Relaxed surfaces of Ni2Si (Pnma)

Miller indices refer to the conventional cell with roughly a = 5.0 Å, b = 3.7 Å, c = 7.1 Å. A slab's termination, or an adsorbate's site, needn't be the most stable one. Unless it was free, the lattice is the bulk crystal's, which may come from another functional.

A (210) slab (40 Ni and 20 Si atoms), relaxed in RPBE:
60
Lattice="7.1218 0 0 0 9.0649 0 0 0 23.1371" pbc="T T F"
Si 2.676 4.44 6.98
Si 0.884 8.972 6.98
Ni 2.173 2.128 7.144
Ni 1.388 6.66 7.144
Ni 0.421 4.18 7.249
Ni 3.14 8.713 7.249
Si 4.434 1.522 7.639
Ni 6.728 1.722 7.575
Si 6.248 6.054 7.639
Ni 3.954 6.255 7.575
Ni 4.923 3.866 7.666
Ni 5.76 8.398 7.666
Si 0.853 2.955 9.076
Si 2.708 7.487 9.076
Ni 1.467 0.669 9.192
Ni 2.094 5.202 9.192
Ni 3.158 2.786 9.34
Ni 0.403 7.318 9.34
Ni 4.014 0.31 9.652
Ni 6.669 4.842 9.652
Si 6.323 0.199 9.775
Ni 5.685 2.478 9.807
Si 4.36 4.731 9.775
Ni 4.998 7.01 9.807
Si 2.745 1.516 11.22
Ni 1.432 3.748 11.228
Si 0.816 6.048 11.22
Ni 2.129 8.281 11.228
Ni 0.434 1.367 11.42
Ni 3.126 5.9 11.42
Ni 3.995 3.443 11.717
Ni 6.687 7.975 11.717
Ni 4.993 1.062 11.909
Si 6.306 3.295 11.917
Ni 5.69 5.595 11.909
Si 4.377 7.827 11.917
Ni 2.124 2.332 13.33
Ni 1.437 6.865 13.33
Si 0.799 0.079 13.362
Si 2.762 4.612 13.362
Ni 0.453 4.5 13.486
Ni 3.108 9.033 13.486
Ni 6.719 2.024 13.797
Ni 3.964 6.557 13.797
Ni 5.028 4.141 13.945
Ni 5.655 8.674 13.945
Si 4.414 1.856 14.061
Si 6.269 6.388 14.061
Ni 1.362 0.944 15.471
Si 0.873 3.289 15.498
Ni 2.199 5.477 15.471
Si 2.688 7.821 15.498
Ni 3.167 3.088 15.562
Ni 0.394 7.621 15.562
Ni 3.982 0.63 15.888
Ni 6.701 5.163 15.888
Ni 5.734 2.683 15.993
Ni 4.949 7.215 15.993
Si 6.237 0.371 16.158
Si 4.445 4.903 16.158

A (210) slab with CO2H added as an adsorbate (1 C, 1 H, 40 Ni, 2 O and 20 Si atoms), relaxed in RPBE with the first 30 atoms held:
64
Lattice="7.1218 0 0 0 9.0649 0 0 0 23.1371" pbc="T T F"
Si 2.676 4.44 5.73
Si 0.884 8.972 5.73
Ni 2.173 2.128 5.894
Ni 1.388 6.66 5.894
Ni 0.421 4.18 5.999
Ni 3.14 8.713 5.999
Ni 6.728 1.722 6.325
Ni 3.954 6.255 6.325
Si 4.434 1.522 6.389
Ni 4.923 3.866 6.416
Si 6.248 6.054 6.389
Ni 5.76 8.398 6.416
Si 0.853 2.955 7.826
Si 2.708 7.487 7.826
Ni 1.467 0.669 7.942
Ni 2.094 5.202 7.942
Ni 3.158 2.786 8.09
Ni 0.403 7.318 8.09
Ni 4.014 0.31 8.402
Ni 6.669 4.842 8.402
Si 6.323 0.199 8.525
Si 4.36 4.731 8.525
Ni 5.685 2.478 8.557
Ni 4.998 7.01 8.557
Si 2.745 1.516 9.97
Ni 1.432 3.748 9.978
Si 0.816 6.048 9.97
Ni 2.129 8.281 9.978
Ni 0.434 1.367 10.17
Ni 3.126 5.9 10.17
Ni 4.002 3.445 10.494
Ni 6.69 7.968 10.474
Ni 5.01 1.071 10.639
Si 4.372 7.849 10.635
Si 6.308 3.281 10.702
Ni 5.687 5.572 10.655
Si 0.796 0.085 12.12
Ni 2.096 2.34 12.054
Si 2.788 4.622 12.132
Ni 1.466 6.867 12.081
Ni 0.47 4.512 12.223
Ni 3.106 9.062 12.207
Ni 3.984 6.599 12.504
Ni 6.717 2.04 12.629
Si 4.409 1.906 12.745
Ni 5.64 8.698 12.672
Ni 5.049 4.183 12.769
Si 6.29 6.426 12.769
Ni 1.425 0.966 14.21
Ni 3.203 3.138 14.242
Si 0.922 3.331 14.247
Ni 2.269 5.506 14.243
Si 2.726 7.853 14.233
Ni 0.436 7.626 14.295
Ni 4.041 0.655 14.582
Ni 6.709 5.199 14.586
Ni 4.967 7.215 14.706
Si 6.299 0.371 14.837
Ni 5.816 2.709 14.904
Si 4.442 4.948 15.108
C 5.387 3.26 16.663
O 4.642 4.312 16.847
H 6.29 1.92 17.609
O 5.747 2.701 17.824

A (210) slab with CO2H added as an adsorbate (1 C, 1 H, 40 Ni, 2 O and 20 Si atoms), relaxed in RPBE with the first 30 atoms held:
64
Lattice="7.1218 0 0 0 9.0649 0 0 0 23.1371" pbc="T T F"
Si 2.676 4.44 5.73
Si 0.884 8.972 5.73
Ni 2.173 2.128 5.894
Ni 1.388 6.66 5.894
Ni 0.421 4.18 5.999
Ni 3.14 8.713 5.999
Ni 6.728 1.722 6.325
Ni 3.954 6.255 6.325
Si 4.434 1.522 6.389
Ni 4.923 3.866 6.416
Si 6.248 6.054 6.389
Ni 5.76 8.398 6.416
Si 0.853 2.955 7.826
Si 2.708 7.487 7.826
Ni 1.467 0.669 7.942
Ni 2.094 5.202 7.942
Ni 3.158 2.786 8.09
Ni 0.403 7.318 8.09
Ni 4.014 0.31 8.402
Ni 6.669 4.842 8.402
Si 6.323 0.199 8.525
Si 4.36 4.731 8.525
Ni 5.685 2.478 8.557
Ni 4.998 7.01 8.557
Si 2.745 1.516 9.97
Ni 1.432 3.748 9.978
Si 0.816 6.048 9.97
Ni 2.129 8.281 9.978
Ni 0.434 1.367 10.17
Ni 3.126 5.9 10.17
Ni 4 3.446 10.463
Ni 6.681 7.974 10.477
Ni 4.992 1.069 10.664
Si 6.309 3.281 10.685
Ni 5.693 5.584 10.667
Si 4.369 7.826 10.667
Ni 2.108 2.327 12.046
Si 0.799 0.081 12.101
Si 2.781 4.602 12.117
Ni 1.463 6.864 12.069
Ni 0.466 4.497 12.242
Ni 3.116 9.022 12.266
Ni 6.714 2.027 12.622
Ni 3.984 6.537 12.565
Ni 5.065 4.118 12.703
Ni 5.63 8.677 12.692
Si 4.386 1.85 12.816
Si 6.307 6.398 12.804
Ni 1.513 0.967 14.153
Ni 3.133 3.186 14.209
Ni 2.138 5.509 14.213
Si 0.837 3.297 14.285
Ni 0.476 7.637 14.296
Si 2.772 7.812 14.273
Si 6.427 0.477 14.711
Ni 4.061 0.622 14.738
Ni 6.682 5.18 14.654
Ni 5.058 7.253 14.729
Si 4.397 5.023 14.817
Ni 5.672 2.708 14.877
C 4.983 2.232 16.604
O 4.144 1.302 16.709
H 5.966 3.544 17.54
O 5.313 2.854 17.762

A (210) slab with CO2H added as an adsorbate (1 C, 1 H, 40 Ni, 2 O and 20 Si atoms), relaxed in RPBE with the first 30 atoms held:
64
Lattice="7.1218 0 0 0 9.0649 0 0 0 23.1371" pbc="T T F"
Si 2.676 4.44 5.73
Si 0.884 8.972 5.73
Ni 2.173 2.128 5.894
Ni 1.388 6.66 5.894
Ni 0.421 4.18 5.999
Ni 3.14 8.713 5.999
Ni 6.728 1.722 6.325
Ni 3.954 6.255 6.325
Si 4.434 1.522 6.389
Ni 4.923 3.866 6.416
Si 6.248 6.054 6.389
Ni 5.76 8.398 6.416
Si 0.853 2.955 7.826
Si 2.708 7.487 7.826
Ni 1.467 0.669 7.942
Ni 2.094 5.202 7.942
Ni 3.158 2.786 8.09
Ni 0.403 7.318 8.09
Ni 4.014 0.31 8.402
Ni 6.669 4.842 8.402
Si 6.323 0.199 8.525
Si 4.36 4.731 8.525
Ni 5.685 2.478 8.557
Ni 4.998 7.01 8.557
Si 2.745 1.516 9.97
Ni 1.432 3.748 9.978
Si 0.816 6.048 9.97
Ni 2.129 8.281 9.978
Ni 0.434 1.367 10.17
Ni 3.126 5.9 10.17
Ni 3.995 3.441 10.481
Ni 6.682 7.972 10.475
Ni 5 1.056 10.661
Si 6.304 3.292 10.677
Ni 5.684 5.59 10.653
Si 4.372 7.827 10.665
Si 0.785 0.074 12.112
Ni 2.101 2.341 12.07
Si 2.773 4.621 12.123
Ni 1.448 6.866 12.072
Ni 0.46 4.507 12.213
Ni 3.102 9.055 12.216
Ni 6.719 2.018 12.565
Ni 3.978 6.583 12.562
Ni 5.037 4.172 12.713
Ni 5.628 8.664 12.72
Si 4.402 1.894 12.778
Si 6.275 6.405 12.789
Ni 1.42 0.955 14.2
Si 0.854 3.304 14.246
Ni 2.194 5.485 14.21
Si 2.676 7.835 14.208
Ni 3.145 3.11 14.282
Ni 0.375 7.657 14.283
Ni 4.007 0.656 14.604
Ni 6.65 5.154 14.596
Ni 5.69 2.743 14.734
Si 6.293 0.487 14.815
Ni 4.87 7.153 14.836
Si 4.394 4.824 15.158
O 4.79 7.217 16.865
O 4.224 5.014 16.976
C 4.476 6.182 17.494
H 4.397 6.226 18.593

A (210) slab with CO2H added as an adsorbate (1 C, 1 H, 40 Ni, 2 O and 20 Si atoms), relaxed in RPBE with the first 30 atoms held:
64
Lattice="7.1218 0 0 0 9.0649 0 0 0 23.1371" pbc="T T F"
Si 2.676 4.44 5.73
Si 0.884 8.972 5.73
Ni 2.173 2.128 5.894
Ni 1.388 6.66 5.894
Ni 0.421 4.18 5.999
Ni 3.14 8.713 5.999
Ni 6.728 1.722 6.325
Ni 3.954 6.255 6.325
Si 4.434 1.522 6.389
Ni 4.923 3.866 6.416
Si 6.248 6.054 6.389
Ni 5.76 8.398 6.416
Si 0.853 2.955 7.826
Si 2.708 7.487 7.826
Ni 1.467 0.669 7.942
Ni 2.094 5.202 7.942
Ni 3.158 2.786 8.09
Ni 0.403 7.318 8.09
Ni 4.014 0.31 8.402
Ni 6.669 4.842 8.402
Si 6.323 0.199 8.525
Si 4.36 4.731 8.525
Ni 5.685 2.478 8.557
Ni 4.998 7.01 8.557
Si 2.745 1.516 9.97
Ni 1.432 3.748 9.978
Si 0.816 6.048 9.97
Ni 2.129 8.281 9.978
Ni 0.434 1.367 10.17
Ni 3.126 5.9 10.17
Ni 4.001 3.44 10.476
Ni 6.681 7.98 10.463
Ni 4.993 1.046 10.663
Si 6.317 3.297 10.665
Ni 5.699 5.609 10.678
Si 4.375 7.809 10.684
Si 0.772 0.063 12.113
Ni 2.086 2.334 12.061
Si 2.759 4.614 12.103
Ni 1.44 6.857 12.055
Ni 3.092 9.035 12.222
Ni 0.447 4.489 12.279
Ni 6.695 1.997 12.569
Ni 3.969 6.554 12.623
Ni 5.057 4.141 12.679
Ni 5.609 8.637 12.716
Si 4.367 1.874 12.778
Si 6.285 6.365 12.861
Ni 1.452 0.961 14.196
Ni 2.069 5.499 14.165
Ni 0.402 7.727 14.218
Si 2.698 7.84 14.249
Ni 3.076 3.094 14.284
Si 0.784 3.26 14.264
Ni 4.009 0.66 14.627
Ni 5.602 2.739 14.719
Si 4.279 4.965 14.717
Si 6.312 0.544 14.782
Ni 6.613 5.141 14.778
Ni 4.917 7.212 14.874
O 6.874 5.535 16.718
O 5.288 7.188 16.826
C 6.161 6.402 17.314
H 6.32 6.484 18.407
